Relaxed crystal structures

CrNb5O6 (P4/mmm), relaxed in r2SCAN:
{"group": "P4/mmm", "cell": {"a": 4.191, "c": 16.667}, "sites": [["Cr", "2f", 0, 0.5, 0], ["Nb", "2h", 0.5, 0.5, 0.1257], ["Nb", "4i", 0, 0.5, 0.2451], ["Nb", "2h", 0.5, 0.5, 0.3749], ["Nb", "2e", 0, 0.5, 0.5], ["O", "1a", 0, 0, 0], ["O", "4i", 0, 0.5, 0.1197], ["O", "2g", 0, 0, 0.2493], ["O", "4i", 0, 0.5, 0.3729], ["O", "1b", 0, 0, 0.5]]}

Nb2MoO3 (P4/mmm), relaxed in PBEsol:
{"group": "P4/mmm", "cell": {"a": 4.155, "c": 8.312}, "sites": [["Mo", "2f", 0, 0.5, 0], ["Nb", "2h", 0.5, 0.5, 0.2437], ["Nb", "2e", 0, 0.5, 0.5], ["O", "1a", 0, 0, 0], ["O", "4i", 0, 0.5, 0.2494], ["O", "1b", 0, 0, 0.5]]}

FeNb2O3 (P4/mmm), relaxed in PBEsol:
{"group": "P4/mmm", "cell": {"a": 4.102, "c": 8.213}, "sites": [["Fe", "2f", 0, 0.5, 0], ["Nb", "2h", 0.5, 0.5, 0.2388], ["Nb", "2e", 0, 0.5, 0.5], ["O", "1a", 0, 0, 0], ["O", "4i", 0, 0.5, 0.2463], ["O", "1b", 0, 0, 0.5]]}

NbWO4 (P-1), relaxed in r2SCAN:
{"group": "P-1", "cell": {"a": 5.711, "b": 4.91, "c": 5.695, "alpha": 89.9, "beta": 120.77, "gamma": 89.85}, "sites": [["W", "2i", 0.2234, 0.9914, 0.0104], ["Nb", "2i", 0.2427, 0.5163, 0.5249], ["O", "2i", 0.1145, 0.2213, 0.228], ["O", "2i", 0.1134, 0.2781, 0.7302], ["O", "2i", 0.3891, 0.7081, 0.2896], ["O", "2i", 0.4005, 0.8089, 0.8063]]}

Nb4O5 (I4/m), relaxed in PBEsol:
{"group": "I4/m", "cell": {"a": 6.751, "c": 4.243}, "sites": [["Nb", "8h", 0.19, 0.4139, 0], ["O", "2b", 0, 0, 0.5], ["O", "8h", 0.2715, 0.1059, 0]]}

Nb2O3 (C2/c), relaxed in r2SCAN:
{"group": "I2/a", "cell": {"a": 7.931, "b": 5.32, "c": 5.786, "beta": 108.16}, "sites": [["Nb", "8f", 0.3463, -0.0116, 0.3243], ["O", "8f", 0.4159, 0.8327, 0.6795], ["O", "4e", 0.25, 0.2967, 0.5]]}
